Relaxed structures: Pbca PdSe2(001) on P-3m1 CaMg2Bi2(0001)

3 cells of PdSe2(001) on 5 of CaMg2Bi2(0001), with [110] along [1-100]; the film is strained by −0.4% and −4.7% in the plane and +4.9% along its normal. The learned potential PET-MAD placed the film on the substrate, for up to three pairs of terminations. DFT then relaxed up to 6 Å on each side of the interface, with the rest of the substrate held and the rest of the film rigid, and the same atoms of each slab alone.

The interface (30 Bi, 15 Ca, 30 Mg, 36 Pd and 72 Se atoms), relaxed in r2SCAN+rVV10:
183
Lattice="0 8.1997 0 -11.8353 -4.0998 0 0 0 60.48" pbc="T T F"
Mg -9.469 -2.73 7.896
Mg -7.102 1.37 7.896
Mg -2.368 1.37 7.896
Mg -4.735 5.47 7.896
Mg -0.001 5.47 7.896
Bi -7.1 -1.364 8.515
Bi -9.467 2.736 8.515
Bi -4.733 2.736 8.515
Bi 0.001 2.736 8.515
Bi -2.366 6.836 8.515
Ca -11.83 -4.098 10.484
Ca -9.463 0.002 10.484
Ca -4.729 0.002 10.484
Ca -7.096 4.101 10.484
Ca -2.362 4.101 10.484
Bi -9.468 -2.733 12.343
Bi -7.101 1.367 12.343
Bi -2.367 1.367 12.343
Bi -4.734 5.467 12.343
Bi 0 5.466 12.343
Mg -7.101 -1.367 13.336
Mg -9.468 2.733 13.336
Mg -4.734 2.733 13.336
Mg 0 2.733 13.336
Mg -2.367 6.833 13.336
Mg -9.468 -2.733 15.306
Mg -7.101 1.367 15.306
Mg -2.367 1.367 15.306
Mg -4.734 5.467 15.306
Mg 0 5.466 15.306
Bi -7.101 -1.367 16.299
Bi -9.468 2.733 16.299
Bi -4.734 2.733 16.299
Bi 0 2.733 16.299
Bi -2.367 6.833 16.299
Ca -9.468 0 18.146
Ca -4.734 0 18.146
Ca 0 0 18.146
Ca -7.101 4.1 18.146
Ca -2.367 4.1 18.146
Bi -9.468 -2.733 19.994
Bi -7.101 1.367 19.994
Bi -2.367 1.367 19.994
Bi -4.734 5.467 19.994
Bi 0 5.466 19.994
Mg -7.101 -1.367 20.987
Mg -9.468 2.733 20.987
Mg -4.734 2.733 20.987
Mg 0 2.733 20.987
Mg -2.367 6.833 20.987
Mg -9.468 -2.733 22.956
Mg -7.101 1.367 22.956
Mg -2.367 1.367 22.956
Mg -4.734 5.467 22.956
Mg 0 5.466 22.956
Bi -7.107 -1.368 23.94
Bi -4.734 2.732 23.945
Bi -2.363 6.824 23.936
Bi -11.829 -1.369 23.964
Bi -9.48 2.737 23.979
Ca -9.461 0.002 25.796
Ca -4.719 -0.002 25.771
Ca -0.072 -0.014 25.831
Ca -7.096 4.095 25.779
Ca -2.347 4.085 25.812
Bi -9.515 -2.693 27.616
Bi -4.729 5.471 27.551
Bi -7.103 1.28 27.713
Bi -2.37 1.359 27.694
Bi -0.026 5.462 27.812
Mg -4.749 2.77 28.346
Mg -7.066 -1.506 28.546
Mg -9.407 2.746 28.469
Mg -2.511 6.858 28.595
Mg -0.052 2.701 28.778
Se -8.949 -1.118 30.617
Se -0.798 6.99 30.682
Se -5.745 -0.186 30.768
Se -1.751 3.694 30.848
Se -4.855 2.843 31.002
Se -9.713 3.739 30.986
Pd -6.871 -2.26 31.39
Pd -2.818 5.869 31.396
Pd -10.787 -2.338 31.619
Pd -6.846 1.778 31.736
Pd -10.758 1.707 31.755
Pd -2.851 1.73 31.773
Se -4.835 4.886 32.268
Se -3.897 -0.358 32.399
Se -7.845 3.918 32.406
Se -8.757 0.564 32.53
Se -0.856 0.595 32.538
Se -0.016 3.787 32.476
Se -6.802 -1.421 34.832
Se -10.751 2.682 34.837
Se -2.864 2.687 34.833
Se -1.995 5.91 34.849
Se -9.879 -2.292 34.855
Se -5.935 1.813 34.85
Pd -8.802 -0.258 35.624
Pd -4.859 -0.259 35.626
Pd -0.912 -0.258 35.624
Pd -8.804 3.841 35.626
Pd -4.857 3.842 35.624
Pd -0.914 3.841 35.626
Se -11.65 -2.335 36.41
Se -10.802 0.898 36.419
Se -2.912 0.898 36.419
Se -7.705 1.765 36.41
Se -6.857 4.997 36.419
Se -3.76 5.865 36.41
Se -8.831 -1.151 38.893
Se -5.737 -0.283 38.9
Se -4.886 2.949 38.893
Se -9.682 3.817 38.9
Se -1.792 3.817 38.9
Se -0.941 7.049 38.893
Pd -10.775 -2.306 39.692
Pd -6.833 -2.306 39.688
Pd -10.778 1.794 39.688
Pd -6.83 1.793 39.692
Pd -2.888 1.794 39.688
Pd -2.885 5.893 39.692
Se -3.986 -0.229 40.478
Se -8.778 0.637 40.483
Se -0.888 0.637 40.483
Se -7.931 3.871 40.478
Se -0.041 3.871 40.478
Se -4.833 4.737 40.483
Se -9.899 -2.282 42.96
Se -6.803 -1.415 42.954
Se -5.953 1.817 42.96
Se -10.748 2.684 42.954
Se -2.858 2.684 42.954
Se -2.008 5.917 42.96
Pd -8.802 -0.258 43.749
Pd -0.912 -0.258 43.749
Pd -4.857 3.842 43.749
Pd -4.859 -0.259 43.751
Pd -8.804 3.841 43.751
Pd -0.914 3.841 43.751
Se -11.65 -2.335 44.535
Se -10.802 0.898 44.544
Se -2.912 0.898 44.544
Se -7.705 1.765 44.535
Se -6.857 4.997 44.544
Se -3.76 5.865 44.535
Se -8.831 -1.151 47.018
Se -5.737 -0.283 47.025
Se -4.886 2.949 47.018
Se -9.682 3.817 47.025
Se -1.792 3.817 47.025
Se -0.941 7.049 47.018
Pd -10.775 -2.306 47.817
Pd -6.833 -2.306 47.813
Pd -10.778 1.794 47.813
Pd -6.83 1.793 47.817
Pd -2.888 1.794 47.813
Pd -2.885 5.893 47.817
Se -3.977 -0.242 48.583
Se -8.784 0.628 48.597
Se -0.894 0.628 48.597
Se -7.922 3.858 48.583
Se -0.032 3.858 48.583
Se -4.839 4.728 48.597
Se -9.852 -2.269 50.997
Se -6.768 -1.398 50.989
Se -5.907 1.831 50.997
Se -10.713 2.702 50.989
Se -2.823 2.702 50.989
Se -1.962 5.93 50.997
Pd -8.773 -0.216 51.725
Pd -4.798 -0.242 51.726
Pd -0.882 -0.216 51.725
Pd -8.743 3.857 51.726
Pd -4.828 3.884 51.725
Pd -0.853 3.857 51.726
Se -11.618 -2.309 52.544
Se -7.673 1.791 52.544
Se -3.727 5.891 52.544
Se -10.766 0.928 52.564
Se -2.876 0.928 52.564
Se -6.821 5.028 52.564

The strained slab of Pbca PdSe2(001) alone (36 Pd and 72 Se atoms), relaxed in r2SCAN+rVV10:
108
Lattice="0 8.1997 0 -11.8353 -4.0998 0 0 0 35.84" pbc="T T F"
Se -8.8 -1.132 7.045
Se -0.912 7.068 7.05
Se -5.716 -0.26 7.07
Se -4.855 2.969 7.05
Se -9.662 3.839 7.067
Se -1.773 3.84 7.073
Pd -10.722 -2.293 7.887
Pd -6.808 -2.263 7.892
Pd -10.752 1.837 7.892
Pd -6.777 1.807 7.888
Pd -2.862 1.837 7.897
Pd -2.832 5.907 7.893
Se -11.824 -0.215 8.619
Se -3.936 -0.215 8.621
Se -8.745 0.655 8.631
Se -0.854 0.656 8.634
Se -7.881 3.885 8.617
Se -4.802 4.756 8.635
Se -6.806 -1.416 11.043
Se -10.751 2.684 11.043
Se -2.861 2.684 11.043
Se -9.884 -2.288 11.059
Se -5.939 1.812 11.059
Se -1.994 5.912 11.059
Pd -8.804 -0.257 11.829
Pd -4.861 -0.257 11.831
Pd -0.914 -0.257 11.829
Pd -8.806 3.843 11.831
Pd -4.859 3.843 11.829
Pd -0.916 3.843 11.831
Se -11.652 -2.333 12.616
Se -10.804 0.899 12.624
Se -2.914 0.899 12.624
Se -7.707 1.767 12.616
Se -6.859 4.999 12.624
Se -3.762 5.866 12.616
Se -8.833 -1.149 15.098
Se -5.74 -0.282 15.106
Se -4.888 2.95 15.098
Se -9.685 3.818 15.106
Se -1.794 3.818 15.106
Se -0.943 7.05 15.098
Pd -10.777 -2.305 15.897
Pd -6.835 -2.305 15.893
Pd -10.78 1.795 15.893
Pd -6.832 1.795 15.897
Pd -2.89 1.795 15.893
Pd -2.887 5.895 15.897
Se -3.989 -0.228 16.683
Se -8.781 0.638 16.689
Se -0.89 0.638 16.689
Se -7.934 3.872 16.683
Se -0.043 3.872 16.683
Se -4.836 4.738 16.689
Se -9.901 -2.281 19.165
Se -6.805 -1.414 19.159
Se -5.956 1.819 19.165
Se -10.75 2.686 19.159
Se -2.86 2.686 19.159
Se -2.01 5.919 19.165
Pd -8.804 -0.257 19.954
Pd -4.861 -0.257 19.956
Pd -0.914 -0.257 19.954
Pd -8.806 3.843 19.956
Pd -4.859 3.843 19.954
Pd -0.916 3.843 19.956
Se -11.652 -2.333 20.741
Se -10.804 0.899 20.749
Se -2.914 0.899 20.749
Se -7.707 1.767 20.741
Se -6.859 4.999 20.749
Se -3.762 5.866 20.741
Se -8.833 -1.149 23.223
Se -5.74 -0.282 23.231
Se -4.888 2.95 23.223
Se -9.685 3.818 23.231
Se -1.794 3.818 23.231
Se -0.943 7.05 23.223
Pd -10.777 -2.305 24.022
Pd -6.835 -2.305 24.018
Pd -10.78 1.795 24.018
Pd -6.832 1.795 24.022
Pd -2.89 1.795 24.018
Pd -2.887 5.895 24.022
Se -3.979 -0.241 24.788
Se -8.786 0.63 24.802
Se -0.896 0.63 24.802
Se -7.924 3.859 24.788
Se -0.034 3.859 24.788
Se -4.841 4.729 24.802
Se -9.854 -2.268 27.202
Se -6.77 -1.396 27.194
Se -5.909 1.832 27.202
Se -10.715 2.704 27.194
Se -2.825 2.704 27.194
Se -1.964 5.932 27.202
Pd -8.775 -0.215 27.93
Pd -4.8 -0.241 27.931
Pd -0.885 -0.215 27.93
Pd -8.745 3.859 27.931
Pd -4.83 3.885 27.93
Pd -0.855 3.859 27.931
Se -11.62 -2.308 28.749
Se -7.675 1.792 28.749
Se -3.73 5.892 28.749
Se -10.768 0.929 28.77
Se -2.878 0.929 28.77
Se -6.823 5.029 28.77
